Relaxed structures: P-3m1 PtS2(0001) on Pnma GeSe(100)

8 cells of PtS2(0001) on 5 of GeSe(100), with [1-100] along [011]; the film is strained by +2.6% and −3.7% in the plane and +1.3% along its normal. The learned potential PET-MAD placed the film on the substrate, for up to three pairs of terminations. DFT then relaxed up to 6 Å on each side of the interface, with the rest of the substrate held and the rest of the film rigid, and the same atoms of each slab alone.

The interface (50 Ge, 40 Pt, 80 S and 50 Se atoms), relaxed in r2SCAN+rVV10:
220
Lattice="3.7854 4.5711 0 -11.3563 9.1422 0 0 0 64" pbc="T T F"
Ge -0.952 2.819 6.559
Ge -8.523 7.391 6.559
Ge -4.738 7.391 6.559
Ge -0.952 7.391 6.559
Ge -8.523 11.962 6.559
Se -2.842 4.536 6.771
Se 0.943 4.536 6.771
Se -10.413 9.107 6.771
Se -6.628 9.107 6.771
Se -2.842 9.107 6.771
Se -0.948 2.262 9.031
Se -4.734 6.833 9.031
Se -0.948 6.833 9.031
Se -8.519 11.404 9.031
Se -4.734 11.404 9.031
Ge -2.842 5.123 9.247
Ge 0.944 5.123 9.247
Ge -10.412 9.694 9.247
Ge -6.627 9.694 9.247
Ge -2.842 9.694 9.247
Ge -4.732 4.04 12.075
Ge -0.946 4.04 12.075
Ge 2.839 4.04 12.075
Ge -8.517 8.611 12.075
Ge -4.732 8.611 12.075
Se -2.839 2.337 12.343
Se 0.946 2.337 12.343
Se -6.625 6.908 12.343
Se -2.839 6.908 12.343
Se -6.625 11.479 12.343
Se -4.732 4.623 14.571
Se -0.946 4.623 14.571
Se 2.839 4.623 14.571
Se -8.517 9.194 14.571
Se -4.732 9.194 14.571
Ge 0.946 1.754 14.839
Ge -6.625 6.325 14.839
Ge -2.839 6.325 14.839
Ge 0.946 6.325 14.839
Ge -6.625 10.896 14.839
Ge -0.946 2.817 17.527
Ge -8.517 7.388 17.527
Ge -4.732 7.388 17.527
Ge -0.946 7.388 17.527
Ge -8.517 11.959 17.527
Se -2.839 4.519 17.795
Se 0.946 4.519 17.795
Se -10.41 9.091 17.795
Se -6.625 9.091 17.795
Se -2.839 9.091 17.795
Se -0.946 2.234 20.023
Se -4.732 6.805 20.023
Se -0.946 6.805 20.023
Se -8.517 11.376 20.023
Se -4.732 11.376 20.023
Ge -2.839 5.102 20.291
Ge 0.946 5.103 20.291
Ge -10.41 9.674 20.291
Ge -6.625 9.674 20.291
Ge -2.839 9.674 20.291
Ge -4.732 4.04 22.979
Ge -0.946 4.04 22.979
Ge 2.839 4.04 22.979
Ge -8.517 8.611 22.979
Ge -4.732 8.611 22.979
Se -2.839 2.337 23.247
Se 0.946 2.337 23.247
Se -6.625 6.908 23.247
Se -2.839 6.908 23.247
Se -6.625 11.479 23.247
Se -4.732 4.623 25.475
Se -0.946 4.623 25.475
Se 2.839 4.623 25.475
Se -8.517 9.194 25.475
Se -4.732 9.194 25.475
Ge 0.946 1.754 25.743
Ge -6.625 6.325 25.743
Ge -2.839 6.325 25.743
Ge 0.946 6.325 25.743
Ge -6.625 10.896 25.743
Ge -0.91 7.419 28.532
Ge -4.682 7.458 28.52
Ge -8.49 11.934 28.53
Ge -0.935 2.795 28.564
Ge -8.476 7.408 28.575
Se 0.963 4.502 28.672
Se -2.801 4.542 28.763
Se -10.396 9.088 28.77
Se -6.595 9.144 28.767
Se -2.777 9.154 28.789
Se -0.883 6.812 31.012
Se -4.681 6.92 31.002
Se -8.518 11.388 31.037
Se -0.944 2.227 31.066
Se -8.474 6.847 31.077
Ge 0.967 5.04 31.155
Ge -2.823 5.165 31.23
Ge -10.397 9.664 31.261
Ge -6.591 9.696 31.252
Ge -2.763 9.74 31.272
S 0.693 1.658 34.342
S -2.147 3.933 34.338
S 1.167 5.099 34.348
S -4.989 6.212 34.334
S -1.691 7.368 34.339
S -7.832 8.521 34.323
S -4.522 9.643 34.322
S -7.342 11.948 34.332
Pt -1.323 2.066 35.601
Pt 1.992 3.207 35.583
Pt -4.172 4.342 35.586
Pt -0.86 5.492 35.588
Pt -7.012 6.629 35.568
Pt -3.702 7.77 35.583
Pt -9.842 8.92 35.589
Pt -6.537 10.061 35.58
S -0.025 3.616 36.821
S 3.284 4.748 36.827
S -2.881 5.893 36.818
S 0.437 7.038 36.823
S -5.727 8.176 36.81
S -2.409 9.323 36.81
S -8.549 10.475 36.816
S -5.237 11.609 36.809
S 0.842 1.772 39.511
S -1.997 4.057 39.511
S 1.315 5.2 39.511
S -4.836 6.343 39.511
S -1.524 7.486 39.511
S -7.675 8.628 39.511
S -4.363 9.771 39.511
S -7.202 12.057 39.511
Pt -1.18 2.173 40.751
Pt 2.132 3.316 40.751
Pt -4.019 4.458 40.751
Pt -0.707 5.601 40.751
Pt -6.859 6.744 40.751
Pt -3.546 7.887 40.751
Pt -9.698 9.029 40.751
Pt -6.385 10.172 40.751
S 0.109 3.717 41.991
S 3.422 4.86 41.991
S -2.73 6.003 41.991
S 0.582 7.146 41.991
S -5.569 8.289 41.991
S -2.257 9.431 41.991
S -8.408 10.574 41.991
S -5.096 11.717 41.991
S 0.842 1.772 44.67
S -1.997 4.057 44.67
S 1.315 5.2 44.67
S -4.836 6.343 44.67
S -1.524 7.486 44.67
S -7.675 8.628 44.67
S -4.363 9.771 44.67
S -7.202 12.057 44.67
Pt -1.18 2.173 45.91
Pt 2.132 3.316 45.91
Pt -4.019 4.458 45.91
Pt -0.707 5.601 45.91
Pt -6.859 6.744 45.91
Pt -3.546 7.887 45.91
Pt -9.698 9.029 45.91
Pt -6.385 10.172 45.91
S 0.109 3.717 47.15
S 3.422 4.86 47.15
S -2.73 6.003 47.15
S 0.582 7.146 47.15
S -5.569 8.289 47.15
S -2.257 9.431 47.15
S -8.408 10.574 47.15
S -5.096 11.717 47.15
S 0.842 1.772 49.829
S -1.997 4.057 49.829
S 1.315 5.2 49.829
S -4.836 6.343 49.829
S -1.524 7.486 49.829
S -7.675 8.628 49.829
S -4.363 9.771 49.829
S -7.202 12.057 49.829
Pt -1.18 2.173 51.07
Pt 2.132 3.316 51.07
Pt -4.019 4.458 51.07
Pt -0.707 5.601 51.07
Pt -6.859 6.744 51.07
Pt -3.546 7.887 51.07
Pt -9.698 9.029 51.07
Pt -6.385 10.172 51.07
S 0.109 3.717 52.309
S 3.422 4.86 52.309
S -2.73 6.003 52.309
S 0.582 7.146 52.309
S -5.569 8.289 52.309
S -2.257 9.431 52.309
S -8.408 10.574 52.309
S -5.096 11.717 52.309
S 0.957 1.862 54.969
S -1.882 4.148 54.969
S 1.43 5.291 54.969
S -4.721 6.433 54.969
S -1.409 7.576 54.969
S -7.56 8.719 54.969
S -4.248 9.862 54.969
S -7.087 12.147 54.969
Pt -1.061 2.268 56.198
Pt 2.251 3.411 56.198
Pt -3.9 4.554 56.198
Pt -0.588 5.697 56.198
Pt -6.739 6.84 56.198
Pt -3.427 7.982 56.198
Pt -9.578 9.125 56.198
Pt -6.266 10.268 56.198
S -0.24 0.388 57.447
S -3.079 2.673 57.447
S 0.233 3.816 57.447
S -5.918 4.959 57.447
S -2.606 6.102 57.447
S -8.757 7.245 57.447
S -5.445 8.387 57.447
S -8.284 10.673 57.447

The strained slab of P-3m1 PtS2(0001) alone (40 Pt and 80 S atoms), relaxed in r2SCAN+rVV10:
120
Lattice="3.7854 4.5711 0 -11.3563 9.1422 0 0 0 38.4" pbc="T T F"
S 0.687 1.643 7.666
S -2.151 3.929 7.665
S 1.161 5.072 7.665
S -4.991 6.215 7.666
S -1.679 7.357 7.667
S -7.83 8.501 7.665
S -4.519 9.643 7.666
S -7.357 11.93 7.665
Pt -1.33 2.049 8.915
Pt 1.981 3.193 8.915
Pt -4.168 4.336 8.914
Pt -0.856 5.478 8.914
Pt -7.009 6.621 8.915
Pt -3.696 7.764 8.915
Pt -9.848 8.906 8.914
Pt -6.536 10.05 8.915
S -0.036 3.6 10.144
S 3.278 4.743 10.143
S -2.873 5.887 10.143
S 0.438 7.029 10.143
S -5.713 8.172 10.143
S -2.4 9.315 10.143
S -8.553 10.457 10.144
S -5.24 11.6 10.144
S 0.815 1.743 12.799
S -2.024 4.029 12.799
S 1.288 5.172 12.799
S -4.864 6.314 12.799
S -1.551 7.457 12.799
S -7.703 8.6 12.799
S -4.39 9.743 12.799
S -7.229 12.028 12.799
Pt -1.208 2.144 14.039
Pt 2.105 3.287 14.039
Pt -4.047 4.43 14.039
Pt -0.734 5.572 14.039
Pt -6.886 6.715 14.039
Pt -3.574 7.858 14.039
Pt -9.725 9.001 14.039
Pt -6.413 10.144 14.039
S 0.082 3.689 15.279
S 3.394 4.832 15.279
S -2.757 5.974 15.279
S 0.555 7.117 15.279
S -5.596 8.26 15.279
S -2.284 9.403 15.279
S -8.435 10.546 15.279
S -5.123 11.688 15.279
S 0.815 1.743 17.958
S -2.024 4.029 17.958
S 1.288 5.172 17.958
S -4.864 6.314 17.958
S -1.551 7.457 17.958
S -7.703 8.6 17.958
S -4.39 9.743 17.958
S -7.229 12.028 17.958
Pt -1.208 2.144 19.199
Pt 2.105 3.287 19.199
Pt -4.047 4.43 19.199
Pt -0.734 5.572 19.199
Pt -6.886 6.715 19.199
Pt -3.574 7.858 19.199
Pt -9.725 9.001 19.199
Pt -6.413 10.144 19.199
S 0.082 3.689 20.438
S 3.394 4.832 20.438
S -2.757 5.974 20.438
S 0.555 7.117 20.438
S -5.596 8.26 20.438
S -2.284 9.403 20.438
S -8.435 10.546 20.438
S -5.123 11.688 20.438
S 0.815 1.743 23.117
S -2.024 4.029 23.117
S 1.288 5.172 23.117
S -4.864 6.314 23.117
S -1.551 7.457 23.117
S -7.703 8.6 23.117
S -4.39 9.743 23.117
S -7.229 12.028 23.117
Pt -1.208 2.144 24.358
Pt 2.105 3.287 24.358
Pt -4.047 4.43 24.358
Pt -0.734 5.572 24.358
Pt -6.886 6.715 24.358
Pt -3.574 7.858 24.358
Pt -9.725 9.001 24.358
Pt -6.413 10.144 24.358
S 0.082 3.689 25.598
S 3.394 4.832 25.598
S -2.757 5.974 25.598
S 0.555 7.117 25.598
S -5.596 8.26 25.598
S -2.284 9.403 25.598
S -8.435 10.546 25.598
S -5.123 11.688 25.598
S 0.93 1.834 28.257
S -1.909 4.119 28.257
S 1.403 5.262 28.257
S -4.748 6.405 28.257
S -1.436 7.548 28.257
S -7.587 8.69 28.257
S -4.275 9.833 28.257
S -7.114 12.119 28.257
Pt -1.088 2.24 29.486
Pt 2.224 3.383 29.486
Pt -3.927 4.526 29.486
Pt -0.615 5.668 29.486
Pt -6.766 6.811 29.486
Pt -3.454 7.954 29.486
Pt -9.605 9.097 29.486
Pt -6.293 10.239 29.486
S -0.267 0.359 30.735
S -3.106 2.645 30.735
S 0.206 3.788 30.735
S -5.945 4.93 30.735
S -2.633 6.073 30.735
S -8.784 7.216 30.735
S -5.472 8.359 30.735
S -8.311 10.644 30.735
